Relaxed structures from a DFT study of interstitial C at the Σ7 (321)[-111] symmetric tilt grain boundary in CsCl-type NiAl

They can include metastable forms and reference structures, such as a clean host or a free molecule. Learned potentials proposed many of the starting structures, and made any amorphous part.

A periodic cell (Al102CNi102), relaxed in r2SCAN with the first 30 atoms held:
205
Lattice="8.267 -6.1864 0 6.6136 6.1864 0 0 0 26.4882" pbc="T T T"
Ni 4.889 -1.065 0.619
Ni 9.85 -1.065 0.619
Al 2.415 -1.02 0.623
Al 7.375 -1.02 0.623
Al 12.336 -1.02 0.623
Ni 6.543 5.121 0.619
Al 7.396 -4.945 1.087
Al 4.09 1.241 1.087
Al 9.05 1.241 1.087
Ni 1.607 1.285 1.193
Ni 6.567 1.285 1.193
Ni 11.527 1.285 1.193
Al 2.444 1.019 24.663
Al 7.404 1.019 24.663
Al 12.364 1.019 24.663
Ni 3.351 -1.249 24.97
Al 5.839 -1.201 24.968
Ni 8.311 -1.249 24.97
Al 10.8 -1.201 24.968
Ni 13.272 -1.249 24.97
Al 7.493 4.985 24.968
Ni 8.145 -5.233 25.117
Ni 4.839 0.953 25.117
Ni 9.799 0.953 25.117
Ni 6.596 -3.211 26.038
Al 9.125 -3.242 26.006
Al 5.818 2.944 26.006
Al 10.779 2.944 26.006
Ni 3.29 2.975 26.038
Ni 8.25 2.975 26.038
Ni 6.435 -2.78 2.066
Ni 11.395 -2.779 2.072
Al 3.998 -2.742 2.136
Al 8.959 -2.742 2.135
Al 5.654 3.444 2.14
Ni 8.089 3.409 2.075
Al 0.771 -0.5 2.798
Ni 3.266 -0.47 2.776
Al 5.73 -0.498 2.794
Ni 8.225 -0.465 2.774
Al 10.689 -0.498 2.795
Ni 13.185 -0.467 2.772
Ni 8.147 -4.509 3.522
Ni 4.836 1.675 3.525
Ni 9.8 1.68 3.525
Al 2.372 1.675 3.558
Al 7.332 1.678 3.557
Al 12.292 1.676 3.551
Al 7.349 -2.281 4.313
Al 12.308 -2.282 4.319
Al 9.005 3.907 4.325
Ni 4.892 -2.291 4.35
Ni 9.841 -2.285 4.358
Ni 6.54 3.899 4.367
Ni 1.576 -0.077 5.079
Al 4.052 -0.078 5.092
Ni 6.534 -0.078 5.069
Al 9.014 -0.07 5.087
Ni 11.495 -0.072 5.068
Al 13.972 -0.076 5.08
Ni 6.528 -4.049 5.846
Al 5.696 2.12 5.847
Al 9.008 -4.061 5.851
Ni 3.221 2.134 5.861
Ni 8.182 2.142 5.86
Al 10.658 2.13 5.859
Ni 3.244 -1.851 6.623
Ni 8.214 -1.858 6.604
Al 5.72 -1.841 6.63
Al 10.688 -1.834 6.627
Ni 4.914 4.332 6.611
Al 7.382 4.355 6.657
Al 7.337 0.361 7.338
Al 12.292 0.372 7.338
Ni 8.13 -5.816 7.362
Al 2.369 0.361 7.356
Ni 4.843 0.354 7.396
Ni 9.802 0.361 7.39
Al 7.364 -3.604 8.139
Al 4.061 2.58 8.139
Al 9.012 2.585 8.145
Ni 4.884 -3.568 8.191
Ni 9.853 -3.563 8.178
Ni 6.521 2.586 8.153
Ni 6.621 -1.413 8.904
Ni 11.582 -1.408 8.9
Al 4.094 -1.377 8.966
Al 9.061 -1.384 8.963
Al 5.762 4.809 8.957
Ni 8.263 4.798 9.022
Al 8.974 -5.393 9.576
Al 5.675 0.739 9.635
Al 10.627 0.741 9.617
Ni 3.151 0.827 9.591
Ni 8.094 0.776 9.587
Ni 13.046 0.809 9.587
Ni 8.245 -3.139 10.425
Ni 4.929 3.049 10.415
Al 7.428 3.041 10.42
Ni 9.905 3.019 10.407
Al 5.756 -3.025 10.494
Al 10.721 -3.036 10.484
Ni 6.786 5.202 11.343
Al 2.599 -1.02 11.436
Al 7.479 -1.004 11.422
Al 12.44 -0.981 11.421
Al 7.398 -4.992 11.712
Ni 1.627 1.25 11.694
Al 4.102 1.219 11.723
Al 9.052 1.202 11.725
Ni 6.573 1.278 11.744
Ni 11.524 1.275 11.701
Ni 10.055 -0.956 11.884
Ni 5.111 -0.924 11.975
Al 5.795 3.349 12.722
Al 4.108 -2.953 12.758
Ni 6.641 -2.987 12.815
Ni 11.615 -2.974 12.799
Al 9.085 -2.942 12.767
Ni 8.271 3.237 12.765
C 14.045 -0.516 13.003
Al 12.489 0.926 13.828
Ni 8.365 -5.062 13.86
Al 2.553 1.043 13.862
Al 7.508 1.006 13.863
Ni 10.013 1.025 13.859
Ni 5.03 1.083 13.867
Al 7.447 4.968 14.328
Ni 3.309 -1.296 14.383
Al 5.809 -1.251 14.362
Ni 8.283 -1.303 14.449
Al 10.746 -1.279 14.368
Ni 13.18 -1.414 14.514
Ni 6.758 -3.448 15.326
Ni 8.43 2.79 15.278
Al 9.207 -3.436 15.409
Al 5.908 2.722 15.39
Al 10.868 2.721 15.371
Ni 3.457 2.754 15.361
Ni 1.687 0.475 16.006
Al 4.181 0.482 16.037
Ni 6.648 0.463 16.019
Al 9.144 0.5 16.037
Ni 11.624 0.458 16.011
Al 14.105 0.508 16.086
Al 2.573 -1.674 16.788
Ni 5.059 -1.694 16.772
Al 7.525 -1.683 16.804
Ni 10.014 -1.676 16.802
Ni 6.726 4.511 16.767
Al 12.486 -1.689 16.852
Al 5.863 -3.905 17.576
Ni 8.329 -3.883 17.635
Al 2.556 2.277 17.587
Ni 5.029 2.27 17.626
Al 7.524 2.285 17.557
Ni 9.986 2.299 17.599
Al 0.899 0.077 18.337
Ni 3.381 0.07 18.318
Al 5.859 0.065 18.335
Ni 8.332 0.081 18.311
Al 10.815 0.083 18.339
Ni 13.287 0.082 18.342
Al 4.212 -2.122 19.108
Ni 6.69 -2.135 19.119
Al 9.171 -2.111 19.122
Ni 11.647 -2.133 19.123
Al 5.869 4.067 19.106
Ni 8.342 4.057 19.095
Al 7.496 -4.343 19.896
Ni 9.965 -4.322 19.866
Al 4.19 1.839 19.891
Al 9.152 1.846 19.877
Ni 6.662 1.859 19.854
Ni 11.623 1.86 19.866
Al 2.583 -0.362 20.592
Ni 5.079 -0.354 20.645
Al 7.545 -0.357 20.594
Al 12.503 -0.36 20.605
Ni 6.732 5.836 20.647
Ni 10.039 -0.344 20.651
Al 5.861 -2.568 21.4
Ni 8.342 -2.602 21.445
Al 10.822 -2.565 21.403
Ni 5.038 3.58 21.436
Al 7.517 3.619 21.388
Ni 9.998 3.581 21.434
Ni 6.609 -4.766 22.17
Al 9.128 -4.799 22.222
Ni 3.3 1.42 22.162
Al 5.822 1.388 22.217
Ni 8.262 1.423 22.156
Al 10.782 1.391 22.221
Ni 1.834 -0.79 22.842
Ni 6.794 -0.786 22.843
Ni 11.754 -0.785 22.849
Al 4.254 -0.734 22.877
Al 9.215 -0.73 22.88
Al 5.91 5.45 22.878
Al 7.478 -3.129 23.734
Ni 4.993 -3.031 23.662
Ni 9.952 -3.032 23.662
Al 4.172 3.056 23.73
Al 9.131 3.057 23.73
Ni 6.647 3.155 23.657

A periodic cell (Al102CNi102), relaxed in r2SCAN with the first 30 atoms held:
205
Lattice="8.267 -6.1864 0 6.6136 6.1864 0 0 0 26.4882" pbc="T T T"
Ni 4.889 -1.065 0.619
Ni 9.85 -1.065 0.619
Al 2.415 -1.02 0.623
Al 7.375 -1.02 0.623
Al 12.336 -1.02 0.623
Ni 6.543 5.121 0.619
Al 7.396 -4.945 1.087
Al 4.09 1.241 1.087
Al 9.05 1.241 1.087
Ni 1.607 1.285 1.193
Ni 6.567 1.285 1.193
Ni 11.527 1.285 1.193
Al 2.444 1.019 24.663
Al 7.404 1.019 24.663
Al 12.364 1.019 24.663
Ni 3.351 -1.249 24.97
Al 5.839 -1.201 24.968
Ni 8.311 -1.249 24.97
Al 10.8 -1.201 24.968
Ni 13.272 -1.249 24.97
Al 7.493 4.985 24.968
Ni 8.145 -5.233 25.117
Ni 4.839 0.953 25.117
Ni 9.799 0.953 25.117
Ni 6.596 -3.211 26.038
Al 9.125 -3.242 26.006
Al 5.818 2.944 26.006
Al 10.779 2.944 26.006
Ni 3.29 2.975 26.038
Ni 8.25 2.975 26.038
Ni 6.427 -2.784 2.065
Ni 11.389 -2.785 2.07
Al 3.991 -2.747 2.129
Al 8.954 -2.748 2.135
Al 5.644 3.437 2.134
Ni 8.081 3.4 2.061
Al 0.766 -0.508 2.793
Ni 3.262 -0.473 2.774
Al 5.725 -0.504 2.793
Ni 8.222 -0.473 2.767
Al 10.686 -0.51 2.792
Ni 13.182 -0.478 2.775
Ni 8.139 -4.521 3.52
Ni 4.835 1.669 3.53
Al 7.326 1.667 3.547
Ni 9.795 1.667 3.515
Al 12.287 1.665 3.546
Al 2.367 1.666 3.555
Ni 4.871 -2.299 4.345
Al 7.339 -2.294 4.308
Al 12.302 -2.298 4.319
Al 8.993 3.89 4.306
Ni 9.834 -2.302 4.358
Ni 6.534 3.877 4.35
Ni 1.571 -0.1 5.067
Al 4.049 -0.087 5.088
Ni 6.531 -0.085 5.064
Al 9.006 -0.09 5.073
Ni 11.492 -0.093 5.062
Al 13.969 -0.097 5.085
Ni 6.521 -4.076 5.838
Al 8.995 -4.091 5.838
Ni 8.174 2.116 5.84
Al 10.652 2.106 5.835
Ni 3.215 2.118 5.864
Al 5.692 2.108 5.861
Ni 3.238 -1.885 6.592
Al 5.712 -1.859 6.604
Ni 8.205 -1.877 6.592
Al 10.679 -1.854 6.632
Ni 4.887 4.315 6.614
Al 7.362 4.319 6.628
Al 2.371 0.33 7.338
Al 7.328 0.349 7.341
Al 12.282 0.339 7.333
Ni 8.141 -5.864 7.388
Ni 4.84 0.331 7.397
Ni 9.788 0.351 7.355
Ni 4.87 -3.599 8.15
Al 7.357 -3.643 8.121
Ni 9.836 -3.626 8.129
Al 4.051 2.55 8.142
Al 8.998 2.552 8.13
Ni 6.522 2.593 8.199
Ni 6.595 -1.454 8.854
Al 4.078 -1.419 8.947
Al 9.054 -1.411 8.918
Ni 8.253 4.742 8.904
Ni 11.559 -1.428 8.953
Al 5.736 4.782 8.972
Al 8.973 -5.465 9.617
Ni 3.129 0.742 9.596
Al 5.661 0.706 9.633
Ni 8.095 0.769 9.601
Al 10.606 0.758 9.578
Ni 13.038 0.785 9.567
Ni 8.232 -3.157 10.382
Al 10.716 -3.166 10.401
Al 5.707 -3.082 10.448
Ni 4.917 2.996 10.418
Ni 9.844 3.01 10.405
Al 7.381 3.117 10.5
Al 7.384 -1.022 11.245
Ni 9.97 -1.009 11.31
Al 2.498 -1.025 11.416
Al 12.434 -1.041 11.406
Al 7.382 -5.02 11.679
Al 4.076 1.175 11.741
Ni 6.566 1.221 11.742
Ni 11.489 1.214 11.698
Ni 1.579 1.258 11.738
Al 9.028 1.152 11.762
Ni 5.072 -0.974 11.983
Ni 6.723 5.225 11.954
Ni 11.536 -2.956 12.742
Al 9.085 -2.83 12.663
Ni 6.521 -3.108 12.785
Al 4.053 -2.974 12.757
Al 5.725 3.212 12.772
Ni 8.261 3.214 12.796
Al 12.427 0.925 13.826
Ni 8.306 -5.084 13.864
Al 2.536 1.048 13.865
Ni 5.05 1.022 13.886
Al 7.503 1.105 13.908
Ni 9.988 1.096 13.918
C 7.687 -2.596 14.159
Al 10.878 -1.217 14.329
Al 7.509 4.969 14.343
Ni 3.402 -1.253 14.437
Al 5.919 -1.251 14.374
Ni 13.303 -1.294 14.427
Ni 8.541 -0.989 14.518
Ni 3.484 2.795 15.3
Ni 6.676 -3.607 15.363
Al 9.238 -3.386 15.391
Al 5.923 2.753 15.401
Ni 8.445 2.85 15.355
Al 10.862 2.777 15.415
Ni 1.711 0.519 16.023
Al 4.204 0.528 16.061
Ni 6.667 0.485 16.064
Ni 11.673 0.523 16.054
Al 14.146 0.457 16.065
Al 9.19 0.615 16.14
Al 7.559 -1.666 16.809
Al 12.521 -1.661 16.809
Al 2.603 -1.623 16.822
Ni 5.096 -1.644 16.795
Ni 10.068 -1.615 16.779
Ni 6.755 4.519 16.787
Al 5.872 -3.881 17.631
Ni 8.348 -3.876 17.615
Al 2.573 2.325 17.575
Ni 5.036 2.313 17.621
Al 7.532 2.316 17.595
Ni 9.997 2.36 17.662
Al 0.921 0.103 18.346
Ni 3.398 0.119 18.336
Ni 8.343 0.104 18.35
Ni 13.326 0.09 18.336
Al 5.874 0.101 18.358
Al 10.84 0.11 18.362
Al 4.233 -2.078 19.133
Ni 6.712 -2.108 19.121
Al 9.195 -2.098 19.108
Ni 11.671 -2.106 19.109
Al 5.886 4.088 19.118
Ni 8.362 4.084 19.125
Al 7.516 -4.323 19.894
Ni 9.99 -4.307 19.872
Al 4.205 1.872 19.896
Ni 6.675 1.88 19.878
Al 9.161 1.87 19.91
Ni 11.628 1.888 19.888
Al 2.597 -0.337 20.606
Al 7.556 -0.343 20.611
Al 12.515 -0.34 20.603
Ni 5.093 -0.325 20.66
Ni 10.046 -0.328 20.656
Ni 6.747 5.852 20.652
Ni 8.356 -2.586 21.442
Al 5.876 -2.545 21.407
Al 10.833 -2.546 21.398
Ni 5.047 3.603 21.443
Al 7.526 3.638 21.407
Ni 10.009 3.606 21.456
Al 9.134 -4.783 22.22
Ni 6.612 -4.749 22.165
Ni 3.304 1.441 22.162
Al 5.827 1.406 22.227
Ni 8.266 1.434 22.177
Al 10.787 1.402 22.231
Ni 1.839 -0.771 22.851
Ni 6.8 -0.77 22.855
Ni 11.76 -0.774 22.85
Al 4.262 -0.711 22.888
Al 9.222 -0.721 22.885
Al 5.915 5.471 22.883
Al 7.481 -3.124 23.733
Ni 4.996 -3.022 23.664
Ni 9.956 -3.024 23.661
Al 4.173 3.063 23.734
Al 9.133 3.063 23.737
Ni 6.649 3.162 23.664

A periodic cell (Al102CNi102), relaxed in r2SCAN with the first 30 atoms held:
205
Lattice="8.267 -6.1864 0 6.6136 6.1864 0 0 0 26.4882" pbc="T T T"
Ni 4.889 -1.065 0.619
Ni 9.85 -1.065 0.619
Al 2.415 -1.02 0.623
Al 7.375 -1.02 0.623
Al 12.336 -1.02 0.623
Ni 6.543 5.121 0.619
Al 7.396 -4.945 1.087
Al 4.09 1.241 1.087
Al 9.05 1.241 1.087
Ni 1.607 1.285 1.193
Ni 6.567 1.285 1.193
Ni 11.527 1.285 1.193
Al 2.444 1.019 24.663
Al 7.404 1.019 24.663
Al 12.364 1.019 24.663
Ni 3.351 -1.249 24.97
Al 5.839 -1.201 24.968
Ni 8.311 -1.249 24.97
Al 10.8 -1.201 24.968
Ni 13.272 -1.249 24.97
Al 7.493 4.985 24.968
Ni 8.145 -5.233 25.117
Ni 4.839 0.953 25.117
Ni 9.799 0.953 25.117
Ni 6.596 -3.211 26.038
Al 9.125 -3.242 26.006
Al 5.818 2.944 26.006
Al 10.779 2.944 26.006
Ni 3.29 2.975 26.038
Ni 8.25 2.975 26.038
Al 4.002 -2.751 2.138
Ni 6.436 -2.787 2.061
Al 8.961 -2.751 2.126
Ni 11.397 -2.786 2.065
Al 5.661 3.435 2.137
Ni 8.096 3.399 2.074
Al 0.776 -0.517 2.796
Ni 3.269 -0.486 2.774
Al 5.735 -0.514 2.794
Ni 8.231 -0.481 2.774
Al 10.696 -0.508 2.789
Ni 13.191 -0.477 2.765
Ni 8.157 -4.526 3.513
Al 2.382 1.655 3.541
Ni 4.848 1.657 3.519
Ni 9.811 1.662 3.528
Al 12.302 1.661 3.545
Al 7.344 1.658 3.556
Al 7.36 -2.306 4.304
Ni 9.856 -2.31 4.334
Al 12.32 -2.303 4.305
Al 9.016 3.878 4.327
Ni 4.902 -2.317 4.357
Ni 6.547 3.872 4.365
Ni 1.595 -0.104 5.071
Al 4.07 -0.111 5.084
Ni 6.555 -0.117 5.067
Al 9.032 -0.1 5.084
Ni 11.512 -0.094 5.054
Al 13.987 -0.102 5.067
Ni 6.553 -4.079 5.838
Al 9.029 -4.089 5.832
Ni 3.239 2.096 5.83
Al 5.715 2.078 5.837
Ni 8.2 2.096 5.869
Al 10.678 2.096 5.859
Ni 3.271 -1.882 6.633
Al 5.747 -1.881 6.644
Ni 8.23 -1.898 6.583
Al 10.699 -1.874 6.593
Ni 4.923 4.29 6.593
Al 7.409 4.312 6.629
Ni 8.175 -5.845 7.337
Al 2.403 0.329 7.345
Al 7.358 0.3 7.341
Al 12.323 0.336 7.327
Ni 4.866 0.302 7.381
Ni 9.828 0.313 7.395
Al 7.386 -3.644 8.129
Al 4.08 2.512 8.115
Ni 6.563 2.525 8.132
Al 9.055 2.531 8.147
Ni 4.914 -3.618 8.183
Ni 9.872 -3.609 8.151
Ni 11.599 -1.475 8.831
Al 9.081 -1.437 8.943
Al 5.813 4.744 8.876
Ni 8.306 4.74 8.943
Ni 6.641 -1.467 8.973
Al 4.139 -1.435 8.993
Al 9.011 -5.444 9.561
Ni 3.172 0.749 9.608
Al 5.693 0.701 9.613
Ni 8.127 0.726 9.582
Al 10.679 0.702 9.623
Ni 13.123 0.732 9.588
Ni 8.255 -3.207 10.407
Ni 4.988 2.985 10.362
Al 7.468 2.986 10.402
Ni 9.95 2.977 10.438
Al 5.789 -3.185 10.486
Al 10.725 -3.103 10.463
Al 12.485 -1.073 11.093
Ni 6.75 5.143 11.213
Al 7.538 -1.066 11.443
Al 2.557 -1.043 11.428
Ni 5.096 -1.013 11.607
Ni 1.605 1.195 11.707
Al 4.096 1.223 11.74
Ni 6.572 1.198 11.722
Al 9.045 1.164 11.729
Al 7.441 -5.062 11.752
Ni 11.543 1.109 11.817
Ni 10.071 -0.939 12.167
Al 5.854 3.303 12.669
Ni 6.643 -3.024 12.801
Al 9.084 -2.988 12.767
Al 4.142 -2.948 12.751
Ni 11.684 -2.821 12.813
Ni 8.309 3.228 12.759
C 11.839 -0.705 12.954
Ni 8.326 -5.054 13.919
Al 2.533 1.106 13.87
Ni 5.021 1.124 13.869
Al 7.485 1.07 13.871
Ni 9.942 1.129 13.917
Al 12.455 1.071 13.974
Al 5.799 -1.2 14.27
Al 7.455 5.003 14.27
Ni 8.274 -1.262 14.413
Ni 3.321 -1.246 14.4
Ni 13.232 -1.235 14.382
Al 10.714 -1.208 14.581
Ni 8.394 2.839 15.308
Al 9.188 -3.389 15.426
Ni 6.753 -3.34 15.355
Ni 3.429 2.812 15.377
Al 5.871 2.818 15.352
Al 10.837 2.813 15.393
Ni 1.668 0.521 16.017
Al 4.16 0.541 16.029
Ni 6.615 0.524 16.008
Al 9.102 0.562 16.076
Al 14.078 0.556 16.075
Ni 11.558 0.598 16.153
Ni 6.702 4.567 16.744
Al 2.552 -1.623 16.789
Ni 5.05 -1.612 16.765
Al 7.513 -1.611 16.815
Al 12.478 -1.611 16.82
Ni 10 -1.628 16.861
Al 5.85 -3.82 17.603
Ni 8.314 -3.832 17.64
Al 2.541 2.321 17.596
Ni 5.008 2.346 17.602
Al 7.493 2.341 17.556
Ni 9.96 2.356 17.631
Al 0.88 0.118 18.337
Ni 3.361 0.113 18.307
Al 5.839 0.128 18.336
Ni 8.309 0.127 18.333
Ni 13.27 0.139 18.337
Al 10.788 0.132 18.396
Al 4.203 -2.067 19.114
Ni 6.677 -2.074 19.131
Al 9.153 -2.073 19.148
Ni 11.635 -2.088 19.12
Al 5.856 4.115 19.098
Ni 8.342 4.089 19.102
Ni 6.65 1.907 19.848
Al 7.486 -4.298 19.903
Ni 9.953 -4.29 19.871
Al 4.18 1.881 19.88
Al 9.137 1.886 19.896
Ni 11.61 1.914 19.886
Al 2.571 -0.327 20.592
Al 7.53 -0.315 20.608
Al 12.493 -0.323 20.608
Ni 6.717 5.87 20.642
Ni 5.065 -0.314 20.651
Ni 10.024 -0.31 20.679
Al 5.857 -2.528 21.411
Al 10.816 -2.536 21.405
Ni 5.029 3.616 21.433
Ni 9.993 3.615 21.448
Al 7.508 3.653 21.392
Ni 8.337 -2.57 21.462
Al 9.122 -4.777 22.22
Ni 6.6 -4.736 22.169
Ni 3.295 1.445 22.154
Al 5.816 1.418 22.21
Al 10.776 1.417 22.23
Ni 8.254 1.452 22.164
Ni 1.831 -0.766 22.847
Ni 6.79 -0.756 22.855
Ni 11.751 -0.762 22.854
Al 4.252 -0.702 22.886
Al 9.211 -0.703 22.895
Al 5.906 5.476 22.881
Al 7.474 -3.121 23.739
Ni 4.988 -3.019 23.664
Ni 9.95 -3.024 23.663
Al 4.169 3.065 23.73
Al 9.126 3.068 23.735
Ni 6.644 3.166 23.657

A periodic cell (Al102CNi102), relaxed in r2SCAN with the first 30 atoms held:
205
Lattice="8.267 -6.1864 0 6.6136 6.1864 0 0 0 26.4882" pbc="T T T"
Ni 4.889 -1.065 0.619
Ni 9.85 -1.065 0.619
Al 2.415 -1.02 0.623
Al 7.375 -1.02 0.623
Al 12.336 -1.02 0.623
Ni 6.543 5.121 0.619
Al 7.396 -4.945 1.087
Al 4.09 1.241 1.087
Al 9.05 1.241 1.087
Ni 1.607 1.285 1.193
Ni 6.567 1.285 1.193
Ni 11.527 1.285 1.193
Al 2.444 1.019 24.663
Al 7.404 1.019 24.663
Al 12.364 1.019 24.663
Ni 3.351 -1.249 24.97
Al 5.839 -1.201 24.968
Ni 8.311 -1.249 24.97
Al 10.8 -1.201 24.968
Ni 13.272 -1.249 24.97
Al 7.493 4.985 24.968
Ni 8.145 -5.233 25.117
Ni 4.839 0.953 25.117
Ni 9.799 0.953 25.117
Ni 6.596 -3.211 26.038
Al 9.125 -3.242 26.006
Al 5.818 2.944 26.006
Al 10.779 2.944 26.006
Ni 3.29 2.975 26.038
Ni 8.25 2.975 26.038
Ni 6.429 -2.771 2.068
Ni 11.392 -2.775 2.077
Al 3.993 -2.732 2.134
Al 8.955 -2.738 2.14
Ni 8.088 3.415 2.062
Al 5.646 3.456 2.14
Al 0.76 -0.485 2.8
Ni 3.258 -0.452 2.772
Al 5.721 -0.482 2.788
Ni 8.216 -0.457 2.762
Al 10.684 -0.492 2.793
Ni 13.179 -0.458 2.777
Ni 8.131 -4.493 3.539
Ni 4.827 1.696 3.522
Al 7.315 1.695 3.543
Ni 9.785 1.693 3.51
Al 2.358 1.691 3.566
Al 12.28 1.692 3.554
Al 7.335 -2.256 4.313
Al 12.298 -2.259 4.338
Ni 4.868 -2.249 4.348
Al 8.987 3.932 4.313
Ni 9.834 -2.275 4.368
Ni 6.527 3.915 4.363
Ni 1.551 -0.052 5.089
Al 8.981 -0.055 5.052
Al 13.945 -0.058 5.098
Al 4.028 -0.037 5.089
Ni 6.503 -0.04 5.056
Ni 11.459 -0.048 5.065
Ni 6.514 -4.005 5.847
Ni 8.149 2.162 5.828
Al 10.636 2.165 5.832
Al 8.988 -4.035 5.875
Ni 3.187 2.173 5.878
Al 5.663 2.161 5.861
Ni 3.242 -1.811 6.609
Al 5.715 -1.783 6.625
Ni 8.202 -1.817 6.605
Al 7.349 4.374 6.638
Al 10.664 -1.799 6.662
Ni 4.868 4.364 6.678
Al 7.278 0.397 7.322
Ni 9.705 0.399 7.305
Al 12.261 0.409 7.311
Ni 8.121 -5.818 7.402
Al 2.345 0.403 7.357
Ni 4.791 0.399 7.396
Al 7.359 -3.565 8.12
Ni 4.892 -3.492 8.131
Al 8.977 2.638 8.098
Ni 9.827 -3.52 8.246
Al 4.026 2.62 8.175
Ni 6.501 2.636 8.194
Ni 8.259 4.803 8.92
Al 4.083 -1.356 8.989
Ni 6.619 -1.386 8.956
Al 9.048 -1.312 8.984
Ni 11.618 -1.337 9
Al 5.761 4.82 9.019
Al 10.577 0.934 9.427
Ni 8.044 0.881 9.527
Ni 13.086 0.873 9.52
Al 8.98 -5.425 9.615
Ni 3.126 0.84 9.6
Al 5.643 0.766 9.611
Ni 8.215 -3.186 10.395
Ni 9.85 3.034 10.407
Al 5.726 -3.093 10.469
Ni 4.927 3.009 10.458
Al 7.392 3.137 10.503
Al 10.701 -2.96 10.587
C 10.896 -0.627 10.665
Al 2.526 -1.041 11.445
Al 7.492 -1.082 11.459
Ni 11.537 1.043 11.631
Al 7.413 -5.057 11.698
Al 4.104 1.149 11.737
Al 9.059 1.119 11.669
Ni 1.635 1.231 11.72
Ni 6.604 1.172 11.704
Al 12.561 -1.167 11.779
Ni 5.087 -1.028 11.899
Ni 6.765 5.172 12.023
Ni 9.986 -1.021 12.268
Al 4.125 -3.061 12.737
Ni 6.605 -3.07 12.765
Al 9.013 -3.064 12.814
Al 5.817 3.099 12.809
Ni 8.323 3.139 12.803
Ni 3.341 3.079 12.918
Ni 8.351 -5.209 13.873
Al 2.558 0.909 13.876
Al 7.54 0.933 13.853
Ni 5.063 0.963 13.879
Ni 9.997 1.012 13.88
Al 12.465 0.955 13.857
Al 5.871 -1.335 14.339
Ni 3.39 -1.371 14.43
Ni 13.303 -1.362 14.39
Al 7.523 4.851 14.392
Ni 8.376 -1.346 14.456
Al 10.846 -1.338 14.505
Ni 6.834 -3.484 15.307
Ni 8.469 2.692 15.336
Al 9.266 -3.525 15.419
Ni 3.512 2.661 15.389
Al 5.94 2.661 15.414
Al 10.911 2.683 15.385
Ni 1.729 0.402 16.046
Ni 6.703 0.393 16.015
Al 4.229 0.415 16.059
Al 9.191 0.434 16.069
Ni 11.662 0.435 16.05
Al 14.141 0.428 16.051
Al 2.617 -1.742 16.806
Ni 5.11 -1.741 16.785
Al 7.577 -1.743 16.807
Ni 10.066 -1.747 16.836
Al 12.539 -1.734 16.814
Ni 6.764 4.441 16.793
Ni 8.365 -3.955 17.631
Al 5.909 -3.949 17.577
Al 2.596 2.22 17.607
Ni 5.061 2.238 17.634
Al 7.558 2.224 17.581
Ni 10.026 2.238 17.619
Ni 3.41 0.02 18.332
Al 5.893 0.025 18.34
Ni 8.366 0.022 18.331
Ni 13.332 0.034 18.328
Al 0.931 0.023 18.351
Al 10.853 0.033 18.356
Al 4.243 -2.163 19.115
Ni 6.718 -2.175 19.115
Al 9.197 -2.166 19.133
Ni 11.674 -2.17 19.122
Al 5.894 4.027 19.118
Ni 8.375 4.008 19.114
Al 7.517 -4.381 19.899
Ni 9.987 -4.371 19.882
Al 4.211 1.804 19.899
Ni 6.681 1.821 19.86
Al 9.173 1.803 19.891
Ni 11.644 1.827 19.868
Al 2.606 -0.396 20.601
Ni 5.101 -0.383 20.648
Al 7.564 -0.393 20.601
Al 12.526 -0.39 20.602
Ni 10.063 -0.38 20.658
Ni 6.754 5.805 20.652
Al 5.879 -2.596 21.399
Ni 8.358 -2.635 21.447
Al 10.838 -2.597 21.404
Ni 5.049 3.556 21.437
Al 7.53 3.588 21.395
Ni 10.01 3.553 21.439
Ni 6.619 -4.789 22.174
Al 9.137 -4.824 22.236
Ni 3.311 1.395 22.177
Al 5.832 1.367 22.225
Ni 8.273 1.397 22.167
Al 10.793 1.367 22.228
Ni 1.842 -0.814 22.843
Ni 6.801 -0.808 22.844
Ni 11.763 -0.807 22.845
Al 4.264 -0.758 22.874
Al 9.222 -0.755 22.878
Al 5.915 5.427 22.875
Al 7.483 -3.138 23.735
Ni 4.999 -3.04 23.663
Ni 9.958 -3.04 23.664
Al 4.179 3.049 23.733
Al 9.138 3.046 23.733
Ni 6.653 3.147 23.661
